Relaxed surfaces of NTi2Zn2 (P-3m1)

Miller indices refer to the conventional cell with roughly a = 3.0 Å, c = 8.7 Å. A slab's termination, or an adsorbate's site, needn't be the most stable one. Unless it was free, the lattice is the bulk crystal's, which may come from another functional.

A (11-25) slab (15 N, 30 Ti and 30 Zn atoms), relaxed in r2SCAN:
75
Lattice="5.162 0 0 2.581 11.4206 0 0 0 31.2807" pbc="T T F"
Ti 1.8 0.65 7.396
N 5.397 10.527 7.744
Zn 5.51 2.813 8.182
Zn 1.969 5.603 8.204
Ti 6.134 8.732 8.156
Zn 3.08 2.792 8.418
Ti 4.391 0.016 8.636
N 2.586 9.5 8.846
Zn 4.402 5.036 8.884
Ti 3.415 7.645 9.279
Ti 4.301 10.282 9.497
N 5.167 8.476 9.933
Zn 1.341 1.409 10.015
Zn 1.595 3.992 10.22
Ti 5.994 6.657 10.373
Ti 6.867 9.335 10.768
Zn 4.318 2.966 11.142
N 2.582 7.509 11.115
Zn 3.376 0.384 11.249
Ti 3.432 5.658 11.483
Ti 4.314 8.403 11.837
Zn 3.401 11.036 12.06
N 5.147 6.55 12.247
Zn 1.742 2.085 12.437
Ti 6.001 4.705 12.647
Ti 1.726 7.392 12.977
Zn 6.052 9.981 13.349
N 2.579 5.564 13.369
Zn 4.348 1.096 13.538
Ti 3.45 3.734 13.751
Ti 4.295 6.452 14.118
Zn 3.411 9.071 14.402
N 5.162 4.617 14.513
Zn 1.72 0.156 14.586
Ti 0.862 2.787 14.909
Ti 1.724 5.484 15.248
Zn 6.043 8.105 15.507
N 2.581 3.643 15.64
Zn 6.861 10.603 15.774
Ti 3.438 1.802 16.032
Ti 4.3 4.5 16.372
Zn 3.442 7.131 16.694
N 5.162 2.67 16.768
Zn 4.332 9.636 16.879
Ti 0.867 0.835 17.163
Ti 1.712 3.553 17.529
Zn 5.976 6.19 17.743
N 2.582 1.722 17.912
Zn 6.853 8.726 17.932
Ti 6.017 11.315 18.304
Ti 4.323 2.582 18.634
Zn 3.419 5.202 18.843
N 5.177 0.737 19.034
Zn 4.342 7.671 19.22
Ti 3.429 10.304 19.443
Ti 1.73 1.629 19.798
Zn 1.786 6.903 20.032
Zn 6.006 4.32 20.139
N 5.161 11.198 20.165
Ti 6.038 9.373 20.512
Ti 4.33 0.63 20.908
Zn 3.567 3.295 21.061
Zn 3.821 5.877 21.266
N 2.576 10.231 21.348
Ti 3.442 8.425 21.784
Ti 4.328 11.062 22.002
Zn 0.76 2.251 22.396
N 5.157 9.207 22.435
Ti 5.932 7.27 22.645
Zn 2.082 4.495 22.863
Zn 3.193 1.683 23.077
Zn 4.814 4.474 23.099
Ti 6.771 9.976 23.124
N 2.346 8.18 23.537
Ti 3.362 6.637 23.884

A (10-13) slab (12 N, 24 Ti and 24 Zn atoms), relaxed in r2SCAN:
60
Lattice="2.9803 0 0 0 23.2267 0 0 0 26.2417" pbc="T T F"
N 0 22.939 7.352
Ti 1.49 9.505 7.926
Ti 0 21.134 7.896
Zn 0 18.071 8.069
Zn 1.49 6.464 8.157
Ti 1.49 0.216 8.44
Ti 0 11.758 8.637
Zn 0 14.484 9.021
Zn 1.49 2.88 9.157
N 1.49 21.493 9.219
N 0 9.837 9.27
Zn 0 4.959 9.749
Zn 1.49 16.559 9.656
Ti 1.49 19.446 9.745
Ti 0 7.851 9.823
Ti 1.49 10.145 10.644
Ti 0 21.763 10.615
Zn 0 1.26 10.771
Zn 1.49 12.862 10.785
N 1.49 8.164 11.232
N 0 19.768 11.151
Zn 0 14.968 11.614
Zn 1.49 3.355 11.71
Ti 1.49 6.163 11.747
Ti 0 17.76 11.669
Ti 1.49 20.035 12.539
Ti 0 8.439 12.613
Zn 1.49 22.833 12.723
Zn 0 11.218 12.754
N 1.49 18.059 13.081
N 0 6.456 13.161
Zn 0 1.683 13.518
Zn 1.49 13.298 13.487
Ti 1.49 16.076 13.628
Ti 0 4.48 13.703
Ti 0 18.353 14.494
Zn 0 21.16 14.532
Ti 1.49 6.756 14.573
Zn 1.49 9.548 14.628
N 0 16.351 15.01
N 1.49 4.747 15.091
Zn 1.49 0.029 15.471
Zn 0 11.653 15.456
Ti 1.49 2.753 15.626
Ti 0 14.37 15.597
Ti 1.49 16.664 16.419
Ti 0 5.069 16.496
Zn 1.49 19.557 16.493
Zn 0 7.956 16.586
N 0 3.022 17.023
N 1.49 14.678 16.972
Zn 0 21.635 17.084
Zn 1.49 10.031 17.22
Ti 1.49 12.757 17.605
Ti 0 1.073 17.802
Zn 0 18.052 18.085
Zn 1.49 6.445 18.172
Ti 1.49 3.382 18.346
Ti 0 15.01 18.316
N 1.49 1.577 18.89
